Relaxed structures from a DFT study of interstitial H in amorphous In-Ga oxide (In:Ga = 2:1)

They can include metastable forms and reference structures, such as a clean host or a free molecule. Learned potentials proposed many of the starting structures, and made any amorphous part.

A periodic cell (Ga24HIn48O108, charge +1), relaxed in r2SCAN:
181
Lattice="13.1454 0 0 0 13.1454 0 0 0 13.1454" pbc="T T T"
In 7.575 0.906 0.122
Ga 4.743 2.738 0.063
Ga 10.73 2.648 0.179
O 11.812 5.989 0.335
O 7.649 5.273 0.464
O 9.625 8.223 0.482
O 3.372 11.688 0.47
O 4.878 6.623 0.642
O 11.26 10.749 0.636
In 11.996 12.743 0.585
O 9.023 12.701 0.734
O 5.93 12.781 0.745
O 2.345 8.648 0.822
O 7.196 9.865 0.872
O 0.603 0.902 1.016
O 3.748 1.178 0.96
O 9.037 2.223 1.017
O 6.311 2.406 1.049
O 1.444 5.695 0.968
In 7.666 7.612 1.012
In 9.181 10.642 1.014
O 3.601 3.802 1.169
In 12.985 4.477 1.468
In 5.396 10.973 1.592
Ga 12.562 9.82 1.728
O 1.034 10.91 1.778
In 10.789 6.873 1.878
In 2.273 12.943 1.853
O 11.447 3.026 1.966
In 7.858 3.757 2.081
O 12.768 7.967 2.061
O 4.473 9.315 2.397
In 5.315 0.997 2.458
O 11.427 0.037 2.593
In 9.234 0.638 2.603
O 9.286 5.425 2.637
In 5.118 6.016 2.679
Ga 2.872 3.573 2.795
O 6.836 7.302 2.805
In 2.435 9.562 2.807
In 12.87 1.635 2.908
O 1.065 3.337 3.001
O 9.283 11.336 3.005
O 4.036 12.417 3.084
O 6.155 4.283 3.152
O 12.141 5.551 3.191
O 9.928 8.093 3.304
O 7.114 0.701 3.434
O 11.886 10.213 3.455
O 8.943 2.712 3.646
O 1.389 0.437 3.749
O 3.963 2.27 3.733
O 3.536 5.03 3.707
Ga 0.248 6.909 3.678
O 6.231 11.024 3.704
In 10.539 4.069 3.807
O 1.865 7.894 3.87
Ga 10.937 11.777 3.965
In 5.749 8.834 4.107
In 8.562 6.836 4.335
O 1.587 10.647 4.544
O 11.985 2.582 4.629
O 4.742 7.072 4.621
Ga 10.905 8.961 4.626
Ga 4.658 11.575 4.625
O 9.64 0.165 4.695
In 8.113 10.916 4.661
In 5.148 3.772 4.93
O 1.19 5.727 4.885
Ga 0.814 12.235 4.95
O 7.668 8.782 4.951
Ga 2.921 6.501 5.051
O 12.437 7.838 5.082
In 7.973 1.561 5.156
O 4.266 9.906 5.233
In 3.018 1.262 5.343
In 0.362 3.911 5.313
O 12.176 12.468 5.31
O 7.162 5.791 5.441
O 10.18 10.572 5.399
O 9.84 5.263 5.451
In 1.028 9.027 5.745
In 11.106 1.091 5.982
O 6.803 3.08 6.046
O 4.234 12.721 6
O 9.931 7.972 6.055
O 1.815 2.799 6.285
O 4.12 5.26 6.29
Ga 5.708 6.364 6.393
O 1.638 13.062 6.431
In 11.338 6.501 6.488
O 2.507 7.734 6.492
O 4.419 2.364 6.564
O 7.401 10.8 6.607
O 9.522 2.438 6.651
In 8.235 4.47 6.801
O 12.325 4.739 6.822
O 7.299 0.605 6.967
O 12.655 9.889 7.047
In 8.337 8.952 7.089
O 5.797 8.05 7.153
In 3.948 9.14 7.163
In 10.982 11.137 7.288
Ga 3.078 12.072 7.431
O 12.317 1.906 7.458
O 2.137 10.416 7.474
In 3.203 3.931 7.63
Ga 5.997 2.075 7.685
O 10.28 13.067 7.708
O 6.497 5.385 7.885
In 6.407 12.035 7.862
Ga 8.878 1.248 8.032
In 1.002 1.336 7.994
In 11.261 3.553 8.207
O 4.557 11.099 8.182
O 9.5 4.748 8.514
Ga 0.654 10.01 8.519
O 9.573 10.148 8.451
O 11.254 6.941 8.575
O 7.573 2.533 8.669
O 8.199 7.592 8.706
O 2.559 0.06 8.845
O 5.421 0.676 8.965
O 4.802 3.287 8.979
O 2.16 5.36 8.965
O 2.09 2.752 9.055
Ga 9.543 6.467 9.21
In 6.127 7.726 9.219
O 3.916 8.532 9.21
O 0.765 8.349 9.302
O 10.068 2.033 9.428
Ga 5.888 4.677 9.46
O 12.952 11.247 9.539
O 7.699 12.268 9.549
In 2.509 7.191 9.816
O 12.446 4.036 9.875
Ga 1.128 4.179 9.948
Ga 12.34 7.579 9.915
O 6.357 9.685 9.89
Ga 9.034 11.025 9.97
In 3.709 1.68 10.05
O 0.094 1.042 10.213
O 5.131 6.234 10.231
In 4.339 10.39 10.265
In 11.213 0.603 10.352
Ga 6.428 0.239 10.508
In 8.56 3.094 10.518
In 1.345 12.44 10.479
O 7.234 4.619 10.7
O 11.197 8.744 10.82
O 10.495 11.883 10.751
O 2.371 10.649 10.851
O 9.864 6.45 11.029
O 0.001 6.43 11.121
O 7.772 1.249 11.283
O 5.295 12.064 11.29
O 8.818 9.908 11.512
In 11.992 10.523 11.452
O 2.533 0.671 11.618
O 1.84 3.646 11.57
In 11.553 5.026 11.588
O 5.042 1.48 11.732
Ga 9.634 8.164 11.726
O 2.724 7.002 11.901
In 6.754 9.628 11.916
O 9.916 3.745 12.025
O 4.714 4.204 12.047
In 6.123 5.749 12.114
O 7.292 7.575 12.1
In 0.75 1.902 12.181
O 4.701 9.396 12.303
O 0.203 11.954 12.268
O 11.316 1.076 12.457
Ga 4.263 13.076 12.631
In 2.899 5.032 12.749
O 12.542 3.42 12.793
O 0.02 9.266 12.792
In 1.806 10.44 12.872
H 8.417 5.071 13.035
In 0.535 7.292 13.124
Ga 3.839 8.014 13.121

A periodic cell (Ga24HIn48O108, charge +1), relaxed in HSE06:
181
Lattice="13.1454 0 0 0 13.1454 0 0 0 13.1454" pbc="T T T"
In 7.542 0.928 0.142
Ga 4.721 2.735 0.071
Ga 10.721 2.648 0.192
O 11.8 5.969 0.333
O 7.638 5.252 0.476
O 9.639 8.184 0.471
O 3.355 11.697 0.483
O 11.235 10.774 0.633
In 12.038 12.744 0.603
O 4.817 6.593 0.651
O 2.347 8.655 0.803
O 8.956 12.731 0.79
O 5.917 12.771 0.753
O 1.417 5.705 0.937
O 7.224 9.875 0.865
O 0.618 0.909 1.015
O 3.75 1.161 0.978
O 9.013 2.251 1.022
In 7.698 7.606 1.023
In 9.17 10.694 1.042
O 6.284 2.406 1.066
O 3.525 3.756 1.144
In 12.984 4.475 1.46
In 5.409 10.969 1.6
Ga 12.546 9.816 1.706
O 1.022 10.9 1.779
In 10.788 6.857 1.879
In 2.284 12.95 1.863
O 11.448 3.031 1.968
In 7.845 3.764 2.1
O 12.746 7.963 2.056
O 4.454 9.361 2.435
In 5.31 0.989 2.466
O 11.43 0.051 2.582
In 9.236 0.681 2.607
O 9.28 5.43 2.638
In 5.115 6.03 2.681
Ga 2.865 3.574 2.8
O 6.825 7.319 2.789
In 2.411 9.555 2.787
In 12.874 1.644 2.908
O 1.057 3.342 2.993
O 9.278 11.328 3.028
O 4.042 12.434 3.103
O 6.145 4.3 3.155
O 12.137 5.552 3.177
O 9.923 8.078 3.3
O 7.113 0.742 3.432
O 11.867 10.217 3.433
O 1.385 0.436 3.736
O 3.959 2.278 3.746
O 8.943 2.733 3.651
O 3.535 5.034 3.689
Ga 0.235 6.91 3.675
O 6.235 11.023 3.713
In 10.541 4.077 3.799
O 1.847 7.899 3.853
Ga 10.934 11.79 3.955
In 5.732 8.833 4.123
In 8.556 6.838 4.328
O 1.584 10.648 4.542
O 11.999 2.599 4.627
O 4.729 7.072 4.602
Ga 10.904 8.963 4.603
Ga 4.656 11.573 4.628
O 9.662 0.203 4.667
In 8.109 10.873 4.659
In 5.155 3.767 4.925
O 1.188 5.724 4.87
Ga 0.823 12.243 4.947
Ga 2.914 6.508 5.031
O 7.65 8.767 4.961
O 12.433 7.843 5.08
In 7.982 1.559 5.155
In 0.37 3.917 5.325
O 4.303 9.917 5.276
O 12.182 12.481 5.288
In 3.034 1.268 5.356
O 9.84 5.272 5.433
O 7.166 5.8 5.436
O 10.184 10.571 5.388
In 1.018 9.035 5.731
In 11.12 1.103 5.971
O 6.816 3.076 6.036
O 9.937 7.976 6.039
O 4.227 12.72 6.002
O 1.828 2.809 6.29
O 4.129 5.244 6.275
Ga 5.711 6.341 6.4
O 1.648 13.079 6.423
In 11.327 6.5 6.476
O 2.494 7.751 6.463
O 4.436 2.368 6.565
O 9.53 2.44 6.642
O 7.434 10.788 6.616
In 8.246 4.471 6.774
O 12.31 4.74 6.807
O 7.299 0.599 6.962
O 12.671 9.931 7.04
In 8.378 8.954 7.09
O 5.745 8.013 7.165
In 3.93 9.135 7.177
In 10.975 11.146 7.26
Ga 3.091 12.074 7.441
O 12.327 1.905 7.463
O 2.149 10.427 7.485
In 3.229 3.926 7.635
O 10.267 13.064 7.638
Ga 6.015 2.066 7.684
O 6.517 5.346 7.867
In 6.422 12.023 7.853
Ga 8.9 1.248 8.012
In 1.016 1.347 7.982
In 11.272 3.553 8.209
O 4.572 11.105 8.196
O 9.598 10.153 8.443
O 9.522 4.763 8.466
Ga 0.662 10.018 8.515
O 11.248 6.964 8.553
O 7.59 2.501 8.675
O 8.191 7.585 8.676
O 2.544 0.065 8.843
O 5.43 0.676 8.97
O 4.814 3.285 8.98
O 2.175 5.358 8.962
O 2.108 2.745 9.054
Ga 9.545 6.47 9.188
In 6.122 7.729 9.208
O 3.894 8.533 9.219
O 0.76 8.346 9.28
O 10.078 2.01 9.433
Ga 5.923 4.664 9.453
O 12.994 11.239 9.569
O 7.686 12.225 9.554
In 2.488 7.195 9.807
O 12.46 4.062 9.859
Ga 1.144 4.172 9.937
Ga 12.335 7.583 9.898
O 6.335 9.656 9.922
In 3.73 1.668 10.046
Ga 9.049 11.012 9.967
O 5.188 6.223 10.222
O 0.085 1.048 10.272
In 4.343 10.385 10.283
In 11.211 0.628 10.434
Ga 6.431 0.206 10.504
In 8.554 3.044 10.532
In 1.354 12.452 10.494
O 7.237 4.566 10.72
O 10.509 11.884 10.731
O 11.23 8.764 10.819
O 2.391 10.674 10.883
O 9.884 6.468 11
O 13.118 6.452 11.127
O 7.755 1.218 11.303
O 5.269 12.078 11.286
In 12.007 10.54 11.447
O 8.814 9.866 11.477
O 2.538 0.688 11.611
O 1.833 3.676 11.57
In 11.562 5.013 11.587
O 5.025 1.489 11.749
Ga 9.691 8.169 11.727
O 2.73 6.998 11.876
In 6.766 9.574 11.927
O 9.938 3.719 11.997
O 4.707 4.214 12.076
In 6.123 5.725 12.121
In 0.797 1.924 12.194
O 7.247 7.54 12.152
O 4.717 9.395 12.327
O 0.207 11.951 12.278
O 11.25 1.045 12.515
Ga 4.263 13.075 12.643
O 12.543 3.396 12.796
In 2.899 5.048 12.756
O 0.005 9.277 12.821
In 1.804 10.445 12.883
H 8.399 5.045 13.05
In 0.503 7.296 13.12
Ga 3.831 8.005 13.1

A periodic cell (Ga24HIn48O108, charge -1), relaxed in r2SCAN:
181
Lattice="13.1454 0 0 0 13.1454 0 0 0 13.1454" pbc="T T T"
Ga 4.777 2.831 0.01
In 7.527 0.854 0.108
Ga 10.699 2.633 0.177
O 11.87 6.014 0.335
O 4.641 6.602 0.545
O 9.822 8.269 0.612
O 3.338 11.757 0.564
In 12.039 12.751 0.612
O 11.255 10.789 0.66
O 8.94 12.641 0.725
O 2.322 8.702 0.794
O 5.846 12.793 0.793
O 7.03 5.267 0.876
O 1.483 5.725 0.914
O 7.236 9.825 0.909
O 0.599 0.944 1.001
O 3.701 1.262 0.99
O 9.023 2.17 1.02
O 6.301 2.382 1.01
In 9.179 10.577 1.02
O 3.757 3.935 1.179
In 8.057 7.128 1.254
In 13.03 4.504 1.423
In 5.411 10.835 1.351
Ga 12.549 9.833 1.732
O 0.987 10.957 1.799
In 10.976 6.963 1.944
In 2.274 13.032 1.914
O 11.431 3.098 1.951
In 7.829 3.692 2.037
O 12.878 8.002 2.143
In 5.292 5.785 2.384
In 5.291 1.051 2.471
O 9.269 5.608 2.473
O 4.387 9.436 2.459
O 11.415 0.069 2.589
In 9.209 0.574 2.572
Ga 2.906 3.713 2.776
O 6.746 7.321 2.815
In 2.358 9.565 2.803
In 12.851 1.695 2.888
O 1.103 3.386 2.907
O 9.284 11.355 3.019
O 12.191 5.57 3.205
O 6.205 4.141 3.27
O 7.132 0.781 3.4
O 9.979 8.105 3.382
O 3.904 12.765 3.434
O 11.877 10.226 3.469
O 8.968 2.811 3.634
O 3.617 5.211 3.608
O 1.289 0.474 3.732
O 3.933 2.401 3.726
O 6.212 11.064 3.651
In 10.562 4.13 3.753
Ga 0.309 6.911 3.755
O 1.908 7.914 3.952
In 5.697 8.811 4.043
Ga 10.935 11.795 3.98
In 8.571 6.916 4.404
O 1.561 10.645 4.546
O 12.005 2.631 4.619
In 8.082 10.873 4.646
Ga 4.713 11.594 4.645
O 9.656 0.229 4.67
Ga 10.929 8.994 4.7
O 1.261 5.698 4.904
O 4.79 7.155 4.894
Ga 0.812 12.247 4.93
In 5.146 3.793 4.986
O 7.617 8.798 4.961
In 8.004 1.617 5.124
Ga 3.006 6.517 5.069
O 12.459 7.843 5.142
In 3.141 1.172 5.256
O 4.293 9.94 5.277
O 12.185 12.492 5.303
In 0.385 3.909 5.373
O 9.873 5.309 5.383
O 10.179 10.605 5.415
O 7.212 5.826 5.462
In 1.082 9.044 5.812
In 11.126 1.103 5.97
O 6.833 3.079 6.069
O 9.889 8 6.12
O 4.411 12.675 6.143
O 1.848 2.748 6.273
O 4.121 5.205 6.29
Ga 5.742 6.394 6.429
O 1.749 13.037 6.366
O 4.441 2.32 6.521
In 11.323 6.516 6.512
O 2.533 7.726 6.578
O 7.412 10.813 6.611
O 9.565 2.47 6.668
In 8.265 4.482 6.783
O 12.293 4.732 6.827
O 7.343 0.622 6.934
O 12.639 9.916 7.071
In 8.193 8.905 7.169
In 4.019 9.138 7.192
O 5.912 8.084 7.273
In 10.908 11.098 7.347
O 12.356 1.888 7.449
O 2.139 10.409 7.481
Ga 3.129 12.037 7.455
In 3.18 3.933 7.648
Ga 6.01 2.074 7.661
O 10.274 13.064 7.664
O 6.549 5.298 7.825
In 6.359 12.086 7.775
In 1.072 1.341 7.908
Ga 8.893 1.244 8.023
In 11.254 3.517 8.215
O 4.585 11.075 8.265
O 9.516 4.752 8.508
Ga 0.659 9.977 8.54
O 9.499 10.1 8.493
O 11.241 6.963 8.573
O 7.578 2.494 8.689
O 2.544 0.038 8.836
O 1.92 5.322 8.793
O 8.134 7.55 8.827
O 5.432 0.656 8.939
O 4.803 3.19 8.918
O 2.09 2.722 9.091
Ga 9.537 6.468 9.236
In 5.991 7.657 9.344
O 0.789 8.304 9.278
O 3.901 8.642 9.267
O 10.055 2.014 9.435
Ga 5.78 4.666 9.374
O 4.59 6.06 9.48
O 7.657 12.214 9.538
In 2.616 7.08 9.633
O 12.972 11.195 9.59
O 12.414 3.961 9.898
Ga 12.361 7.55 9.912
In 3.72 1.637 10.031
Ga 1.088 4.173 9.954
Ga 8.961 10.958 10.034
O 6.391 9.615 10.075
O 0.076 1.03 10.267
In 11.19 0.611 10.412
In 4.425 10.429 10.366
Ga 6.444 0.209 10.471
In 8.511 3.139 10.498
In 1.332 12.435 10.483
O 7.159 4.718 10.599
O 10.472 11.863 10.705
O 11.226 8.692 10.866
O 2.439 10.709 10.943
O 9.983 6.393 11.019
O 0.004 6.368 11.093
O 7.724 1.271 11.279
H 5.652 7.3 11.268
O 5.209 12.189 11.298
In 11.938 10.508 11.48
O 2.52 0.677 11.625
O 1.847 3.727 11.588
In 11.546 4.995 11.597
O 8.877 9.863 11.593
O 4.989 1.56 11.75
O 2.68 7.109 11.79
Ga 9.684 8.066 11.846
O 4.751 4.281 11.943
O 9.916 3.673 11.975
In 6.87 9.257 12.045
In 0.792 1.941 12.167
In 6.242 5.77 12.173
O 7.805 7.399 12.325
O 0.179 11.948 12.266
O 11.242 1.035 12.504
O 4.805 9.537 12.55
Ga 4.211 0.013 12.669
In 2.994 5.154 12.718
O 12.528 3.393 12.792
O 13.126 9.274 12.852
In 1.764 10.508 12.912
In 0.583 7.302 13.023
Ga 3.792 8.078 13.046

A periodic cell (Ga24HIn48O108, charge -1), relaxed in HSE06:
181
Lattice="13.1454 0 0 0 13.1454 0 0 0 13.1454" pbc="T T T"
Ga 4.725 2.809 0.022
In 7.495 0.847 0.134
Ga 10.659 2.642 0.209
O 11.838 6.016 0.339
O 3.329 11.72 0.546
O 9.817 8.276 0.606
In 12.042 12.753 0.61
O 4.604 6.56 0.692
O 11.25 10.797 0.68
O 7.12 5.237 0.836
O 2.354 8.709 0.791
O 7.238 9.887 0.848
O 8.894 12.633 0.757
O 5.84 12.763 0.792
O 1.43 5.737 0.905
O 0.588 0.943 0.996
O 3.687 1.154 1.018
O 6.234 2.36 1.037
O 8.972 2.172 1.054
O 3.483 3.735 1.077
In 9.175 10.583 1.062
In 8.094 7.06 1.219
In 5.365 10.79 1.218
In 12.998 4.512 1.431
Ga 12.555 9.851 1.74
O 1.008 10.946 1.796
In 2.251 12.989 1.906
O 11.403 3.108 1.96
In 10.978 6.997 1.951
In 7.724 3.666 2.059
O 12.866 8.022 2.142
In 5.271 0.967 2.465
O 9.297 5.683 2.506
O 4.414 9.531 2.517
O 11.406 0.078 2.577
In 9.188 0.558 2.568
In 5.259 6.01 2.62
Ga 2.867 3.672 2.769
O 6.838 7.432 2.789
In 2.378 9.56 2.786
In 12.831 1.695 2.887
O 1.05 3.389 2.952
O 9.292 11.359 3.051
O 12.186 5.588 3.198
O 6.135 4.255 3.264
O 7.125 0.841 3.386
O 10.019 8.157 3.395
O 11.908 10.259 3.481
O 3.887 12.761 3.496
O 3.53 5.176 3.579
O 1.265 0.453 3.691
O 3.934 2.385 3.715
O 8.902 2.907 3.658
In 10.535 4.157 3.736
Ga 0.303 6.923 3.747
O 6.263 11.09 3.763
O 1.91 7.91 3.908
Ga 10.952 11.815 3.972
In 5.752 8.878 4.077
In 8.61 6.959 4.386
O 1.575 10.64 4.54
O 9.655 0.282 4.646
O 11.987 2.64 4.614
O 4.821 7.093 4.672
Ga 10.968 9.021 4.712
In 8.121 10.883 4.703
Ga 4.725 11.581 4.677
O 1.236 5.723 4.916
Ga 0.817 12.243 4.908
In 5.136 3.75 4.965
Ga 2.993 6.52 5.007
O 7.653 8.809 5.013
In 8.008 1.634 5.118
O 12.487 7.862 5.149
In 3.179 1.143 5.236
In 0.384 3.918 5.326
O 4.327 9.925 5.316
O 12.196 12.524 5.288
O 9.894 5.339 5.374
O 7.249 5.868 5.441
O 10.211 10.631 5.426
In 1.097 9.051 5.795
In 11.129 1.123 5.963
O 6.837 3.09 6.058
O 9.947 8.021 6.125
O 1.86 2.771 6.238
O 4.149 5.216 6.244
O 4.428 12.66 6.179
O 1.779 13.046 6.325
Ga 5.754 6.366 6.387
O 4.448 2.315 6.505
In 11.35 6.511 6.505
O 2.569 7.74 6.499
O 9.566 2.479 6.664
In 8.284 4.504 6.734
O 7.463 10.805 6.673
O 12.302 4.718 6.806
O 7.33 0.628 6.928
O 12.675 9.953 7.066
O 5.828 8.026 7.229
In 8.285 8.919 7.178
In 4.001 9.139 7.215
In 10.944 11.127 7.344
O 12.359 1.865 7.472
O 2.155 10.409 7.485
Ga 3.14 12.036 7.475
In 3.199 3.941 7.619
O 10.251 13.069 7.604
Ga 6.022 2.068 7.657
In 1.107 1.365 7.816
O 6.566 5.277 7.792
In 6.363 12.082 7.777
Ga 8.903 1.255 8.007
In 11.264 3.519 8.205
O 4.594 11.075 8.292
O 9.541 4.777 8.44
Ga 0.679 9.966 8.546
O 9.566 10.118 8.499
O 11.258 6.981 8.556
O 7.58 2.464 8.704
O 2.502 0.044 8.82
O 1.973 5.312 8.804
O 8.138 7.545 8.781
O 4.8 3.198 8.897
O 5.427 0.656 8.95
O 2.096 2.712 9.051
Ga 9.556 6.47 9.207
Ga 5.814 4.656 9.347
In 5.993 7.645 9.301
O 0.805 8.286 9.27
O 3.88 8.627 9.271
O 10.053 2.007 9.441
O 4.645 6.063 9.501
O 13.003 11.178 9.606
O 7.639 12.176 9.553
In 2.639 7.057 9.677
O 12.418 3.996 9.875
Ga 1.095 4.149 9.922
Ga 12.369 7.55 9.91
In 3.715 1.636 10.018
Ga 8.999 10.972 10.028
O 6.348 9.547 10.09
O 0.049 1.044 10.385
In 4.416 10.409 10.374
Ga 6.435 0.177 10.475
In 11.175 0.66 10.498
In 8.49 3.095 10.524
In 1.312 12.457 10.493
O 7.146 4.668 10.612
O 10.499 11.885 10.702
O 11.252 8.698 10.875
O 2.447 10.736 10.946
O 10.014 6.401 10.985
O 13.137 6.381 11.11
O 7.688 1.247 11.308
O 5.197 12.172 11.305
H 5.601 7.248 11.367
O 8.881 9.84 11.537
In 11.95 10.513 11.472
O 2.521 0.678 11.612
O 1.834 3.73 11.559
In 11.549 4.985 11.601
O 4.949 1.56 11.757
O 2.709 7.071 11.811
Ga 9.701 8.066 11.838
O 9.922 3.651 11.962
O 4.733 4.289 12.011
In 6.899 9.218 12.031
In 0.82 1.967 12.201
In 6.234 5.731 12.198
O 7.836 7.385 12.302
O 0.176 11.929 12.281
O 11.151 1.022 12.572
O 4.824 9.481 12.567
Ga 4.18 0.001 12.655
In 2.955 5.133 12.748
O 12.516 3.388 12.809
O 13.134 9.273 12.858
In 1.766 10.48 12.897
In 0.543 7.299 13.028
Ga 3.813 8.014 13.074

A periodic cell (Ga24HIn48O108, charge +1), relaxed in r2SCAN:
181
Lattice="13.1454 0 0 0 13.1454 0 0 0 13.1454" pbc="T T T"
Ga 4.721 2.709 0.047
Ga 3.824 8.016 0.018
In 7.578 0.775 0.123
Ga 10.735 2.612 0.233
O 11.873 6.08 0.32
O 7.593 5.029 0.474
O 9.68 8.216 0.514
O 3.309 11.699 0.46
In 11.893 12.738 0.537
O 4.75 6.528 0.621
O 11.312 10.684 0.722
O 9.103 12.621 0.698
O 5.886 12.765 0.736
O 2.311 8.672 0.827
O 3.709 1.171 0.945
O 7.202 9.954 0.903
O 0.531 0.926 0.984
O 9.043 2.134 1.005
O 6.285 2.312 1.024
O 1.466 5.726 0.96
In 8.007 6.996 1.11
In 9.193 10.536 1.07
O 3.618 3.793 1.165
In 13.004 4.525 1.44
In 5.391 10.913 1.5
O 1.015 10.931 1.773
In 2.22 12.964 1.836
In 10.943 7.053 1.914
O 11.429 3.106 1.966
In 7.733 3.638 2.021
Ga 12.547 9.95 1.956
O 12.843 8.108 2.071
In 5.279 0.945 2.448
O 4.445 9.305 2.378
O 9.303 5.699 2.527
O 11.414 0.063 2.58
In 9.223 0.576 2.584
In 5.139 6.011 2.659
Ga 2.866 3.588 2.781
O 6.832 7.32 2.753
In 2.425 9.578 2.798
In 12.849 1.662 2.894
O 1.052 3.362 2.96
O 9.288 11.39 3.043
O 3.973 12.445 3.109
O 6.138 4.273 3.193
O 12.175 5.63 3.159
O 10.009 8.248 3.349
O 7.135 0.757 3.394
O 8.913 2.841 3.607
O 11.935 10.33 3.648
O 1.345 0.455 3.734
O 3.94 2.268 3.722
In 10.518 4.17 3.723
O 3.528 5.049 3.698
Ga 0.29 6.931 3.728
O 6.204 11.046 3.675
O 1.893 7.909 3.887
In 5.754 8.835 4.039
Ga 10.9 11.866 4.061
In 8.6 6.944 4.323
O 1.59 10.676 4.535
O 11.968 2.654 4.598
O 4.773 7.074 4.636
Ga 4.632 11.564 4.61
O 9.664 0.265 4.697
Ga 10.925 9.045 4.749
In 8.072 10.918 4.657
In 5.101 3.774 4.933
O 1.205 5.734 4.915
O 7.657 8.811 4.941
Ga 0.795 12.255 4.953
In 7.978 1.644 5.116
Ga 2.946 6.51 5.063
O 12.462 7.87 5.114
O 4.27 9.889 5.218
In 3.017 1.25 5.331
In 0.353 3.926 5.332
O 9.872 5.337 5.372
O 12.174 12.56 5.352
O 7.22 5.884 5.46
O 10.136 10.659 5.474
In 1.067 9.061 5.763
In 11.126 1.183 5.98
O 6.794 3.131 6.048
O 4.253 12.711 6.013
O 9.935 8.026 6.103
O 1.815 2.808 6.287
O 4.12 5.275 6.292
Ga 5.718 6.404 6.372
O 1.648 13.077 6.424
O 4.407 2.371 6.547
In 11.345 6.531 6.491
O 2.534 7.75 6.501
O 9.518 2.483 6.636
O 7.357 10.809 6.6
In 8.234 4.536 6.76
O 12.326 4.769 6.834
O 7.319 0.627 6.913
O 12.639 9.956 7.012
In 8.293 8.971 7.114
O 5.838 8.084 7.171
In 3.979 9.158 7.174
In 10.959 11.178 7.367
Ga 3.092 12.081 7.446
O 12.325 1.974 7.461
O 2.138 10.433 7.456
In 3.185 3.959 7.636
Ga 5.98 2.097 7.659
In 6.377 12.086 7.816
O 10.321 13.139 7.813
O 6.471 5.428 7.889
Ga 8.873 1.282 7.992
In 1.006 1.366 7.99
In 11.256 3.603 8.227
O 4.564 11.091 8.206
O 9.499 4.797 8.438
Ga 0.639 10.059 8.487
O 9.519 10.177 8.469
O 7.554 2.508 8.643
O 11.268 6.944 8.574
O 8.211 7.609 8.741
O 2.553 0.088 8.838
O 5.408 0.693 8.927
O 4.799 3.303 8.957
O 2.165 5.391 8.973
O 2.073 2.79 9.078
Ga 9.559 6.482 9.207
In 6.127 7.7 9.234
O 0.739 8.385 9.225
O 3.923 8.519 9.219
O 10.053 2.099 9.461
Ga 5.866 4.702 9.462
O 12.908 11.296 9.488
O 7.622 12.218 9.558
In 2.448 7.244 9.823
O 12.427 4.046 9.906
Ga 12.344 7.618 9.908
In 3.692 1.696 10.038
Ga 1.121 4.24 9.976
O 6.366 9.6 10.044
Ga 8.95 10.979 10.024
In 11.185 0.549 10.234
O 0.059 1.045 10.172
O 5.182 6.234 10.317
In 4.379 10.363 10.315
Ga 6.368 0.205 10.496
In 8.455 2.998 10.489
In 1.326 12.456 10.472
O 7.259 4.593 10.653
O 11.129 8.721 10.78
O 2.39 10.691 10.817
O 10.444 11.863 10.756
O 0.071 6.438 11.044
O 9.913 6.389 11.028
O 7.734 1.188 11.291
O 5.187 12.102 11.265
In 11.968 10.5 11.395
O 2.478 0.712 11.608
O 1.765 3.707 11.623
In 11.615 5.105 11.591
O 8.814 9.854 11.551
O 5.009 1.474 11.706
Ga 9.609 8.108 11.755
O 2.714 7.042 11.898
O 4.707 4.154 12.009
In 0.682 1.924 12.149
O 9.793 3.811 12.121
In 6.797 9.403 12.07
In 6.191 5.641 12.172
O 7.462 7.423 12.219
O 0.135 11.967 12.242
O 11.284 1.11 12.393
O 0.15 9.211 12.406
O 4.72 9.417 12.419
H 9.117 4.369 12.584
Ga 4.191 13.082 12.608
O 12.436 3.453 12.773
In 2.957 5.069 12.76
In 1.766 10.451 12.834
In 0.607 7.342 13.084
